Relaxed structures from a DFT study of these cases:
- dichlorodimethylsilane adsorbed on amorphous Si3N4 with 4.3 NH2 and 4.3 NH per nm²
- the reaction N-H* + SiMe2Cl2 → N-SiMe2Cl* + HCl (SiMe2Cl2 = dichlorodimethylsilane) on amorphous Si3N4 with 4.3 NH2 and 4.3 NH per nm²
- the reaction SiMe2Cl2 → SiC2H6Cl* + Cl* (SiMe2Cl2 = dichlorodimethylsilane) on amorphous Si3N4 with 4.3 NH2 and 4.3 NH per nm²

They can include metastable forms and reference structures, such as a clean host or a free molecule. Learned potentials proposed many of the starting structures, and made any amorphous part.

A slab (C2ClH33N46Si32), relaxed in r2SCAN+rVV10 with the first 39 atoms held:
114
Lattice="10.7284 0 0 0.5929 10.8538 0 0 0 30" pbc="T T F"
H 2.188 4.547 6
H 5.754 2.33 6.18
H 10.494 4.26 6.169
H 3.997 7.335 6.398
H 6.981 8.052 6.418
H 3.483 2.948 6.589
H 6.258 10.457 6.727
H 5.228 4.858 6.786
Si 1.007 4.578 6.898
H 1.956 8.568 7.009
H 10.335 1.802 7.178
N 3.734 6.919 7.282
Si 5.192 1.868 7.478
N 3.711 2.662 7.536
N 8.811 6.255 7.483
H 2.967 10.382 7.474
N 5.474 0.144 7.553
H 8.732 0.884 7.606
H 11.187 8.916 7.608
N 0.959 6.191 7.706
Si 7.428 7.49 7.714
N 8.138 0.096 7.828
Si 4.791 5.75 7.882
Si 2.231 7.385 7.867
N 10.335 8.554 8.019
N 1.193 3.546 8.276
Si 10.277 6.88 8.401
N 3.258 10.443 8.433
Si 10.619 2.415 8.501
N 6.178 6.616 8.522
Si 6.696 0.455 8.708
N 6.376 2.136 8.84
Si 2.89 3.427 8.774
Si 9.291 9.658 8.783
Si 8.696 4.95 8.914
N 7.897 8.588 8.904
N 9.094 3.269 8.985
N 3.942 4.813 9.137
N 2.371 7.853 9.543
Si 2.261 0.794 9.617
N 0.539 1.139 9.562
Si 3.486 9.26 9.63
Si 7.495 3.031 9.839
N 9.803 5.957 9.787
N 7.273 4.742 9.89
N 3.078 2.259 9.995
N 4.979 8.625 10.004
Si 6.639 8.916 10.042
Si 6.426 6.202 10.218
N 7.1 10.532 10.346
N 9.641 10.519 10.315
Si 3.92 5.096 10.823
N 3.423 10.558 10.811
Si 10.522 0.267 10.891
Si 1.964 7.062 11.091
N 7.042 7.591 11.104
N 5.013 6.284 11.249
N 2.291 5.343 11.259
Si 10.035 5.736 11.45
N 7.783 2.464 11.459
Si 8.42 10.341 11.512
Si 3.651 2.448 11.621
N 4.631 3.791 11.598
Si 4.698 7.942 11.621
N 0.969 9.672 11.582
N 11.107 7.055 11.741
N 10.528 4.109 11.839
N 3.026 7.989 12.137
N 4.734 1.268 12.245
N 10.474 1.344 12.272
Si 9.428 2.769 12.28
Si 4.374 10.705 12.268
Si 1.471 4.265 12.397
Si 10.634 8.573 12.385
N 8.965 8.868 12.376
Si 6.445 1.775 12.547
H 5.078 4.019 12.481
N 8.72 6.019 12.511
N 2.218 2.692 12.574
Si 7.924 7.512 12.552
N 5.248 9.274 12.596
Si 2.143 9.366 12.816
N 7.369 0.382 12.891
Si 1.261 1.405 13.227
H 8.601 5.333 13.247
N 2.925 10.825 13.32
H 5.776 9.119 13.448
N 6.191 2.866 13.836
H 7.984 10.739 13.769
N 9.002 3.183 13.916
N 1.631 5.009 13.938
N 0.871 8.746 13.862
H 1.381 5.986 14.016
N 7.074 7.665 14.052
H 6.932 3.441 14.205
H 8.593 2.408 14.428
H 5.392 2.759 14.439
H 9.85 3.43 14.419
H 6.529 6.883 14.39
H 1.327 4.481 14.743
N 0.791 1.865 14.826
H 7.604 8.069 14.814
H 10.757 1.329 15.224
H 9.7 6.806 15.385
H 1.562 1.857 15.484
Si 0.504 8.749 15.506
Cl 9.717 10.199 15.883
C 10.455 7.164 16.092
H 0.487 6.384 16.181
H 2.394 10.177 16.152
H 2.74 8.475 16.463
C 1.967 9.246 16.529
H 9.983 7.29 17.068
H 1.7 9.376 17.579

A slab (H28N46Si31), relaxed in r2SCAN+rVV10 with the first 39 atoms held:
105
Lattice="10.7284 0 0 0.5929 10.8538 0 0 0 30" pbc="T T F"
H 2.188 4.547 6
H 5.754 2.33 6.18
H 10.494 4.26 6.169
H 3.997 7.335 6.398
H 6.981 8.052 6.418
H 3.483 2.948 6.589
H 6.258 10.457 6.727
H 5.228 4.858 6.786
Si 1.007 4.578 6.898
H 1.956 8.568 7.009
H 10.335 1.802 7.178
N 3.734 6.919 7.282
Si 5.192 1.868 7.478
N 3.711 2.662 7.536
N 8.811 6.255 7.483
H 2.967 10.382 7.474
N 5.474 0.144 7.553
H 8.732 0.884 7.606
H 11.187 8.916 7.608
N 0.959 6.191 7.706
Si 7.428 7.49 7.714
N 8.138 0.096 7.828
Si 4.791 5.75 7.882
Si 2.231 7.385 7.867
N 10.335 8.554 8.019
N 1.193 3.546 8.276
Si 10.277 6.88 8.401
N 3.258 10.443 8.433
Si 10.619 2.415 8.501
N 6.178 6.616 8.522
Si 6.696 0.455 8.708
N 6.376 2.136 8.84
Si 2.89 3.427 8.774
Si 9.291 9.658 8.783
Si 8.696 4.95 8.914
N 7.897 8.588 8.904
N 9.094 3.269 8.985
N 3.942 4.813 9.137
N 2.371 7.853 9.543
Si 2.262 0.796 9.616
N 0.54 1.134 9.556
Si 3.484 9.262 9.631
Si 7.499 3.028 9.839
N 9.796 5.968 9.782
N 7.275 4.74 9.894
N 3.08 2.261 9.997
N 4.979 8.627 10.002
Si 6.638 8.918 10.04
Si 6.424 6.199 10.215
N 7.104 10.531 10.345
N 9.649 10.518 10.316
Si 3.923 5.091 10.826
N 3.424 10.561 10.811
Si 10.532 0.267 10.9
Si 1.963 7.063 11.103
N 7.037 7.589 11.097
N 5.013 6.282 11.249
N 2.298 5.337 11.283
Si 10.028 5.746 11.437
N 7.794 2.456 11.457
Si 8.428 10.337 11.51
Si 3.653 2.447 11.624
N 4.638 3.788 11.6
Si 4.701 7.943 11.615
N 0.964 9.676 11.614
N 10.51 4.113 11.788
N 11.106 7.047 11.757
N 3.034 7.985 12.145
N 4.739 1.269 12.251
N 10.499 1.359 12.264
Si 9.445 2.759 12.271
Si 4.375 10.705 12.269
Si 1.428 4.235 12.365
Si 10.636 8.571 12.424
N 8.958 8.86 12.375
Si 6.457 1.773 12.544
H 5.115 4.003 12.472
N 8.728 6.025 12.515
Si 7.917 7.511 12.542
N 2.218 2.701 12.577
N 5.262 9.276 12.587
Si 2.141 9.356 12.843
N 7.391 0.387 12.898
H 8.523 5.304 13.195
Si 1.279 1.387 13.266
N 2.941 10.816 13.328
H 5.743 9.11 13.464
H 7.891 10.683 13.734
N 6.225 2.894 13.82
N 9.083 3.193 13.92
N 0.86 8.791 13.874
N 1.302 4.843 13.996
N 7.04 7.625 14.04
H 0.963 5.797 14.057
H 7.055 3.322 14.214
H 9.851 3.743 14.298
H 6.465 6.828 14.29
H 8.963 2.388 14.526
H 5.505 2.698 14.499
H 2.162 4.776 14.528
H 0.964 8.125 14.624
H 7.627 7.855 14.832
N 0.855 1.654 14.908
H 0.748 2.611 15.215
H 1.435 1.142 15.555
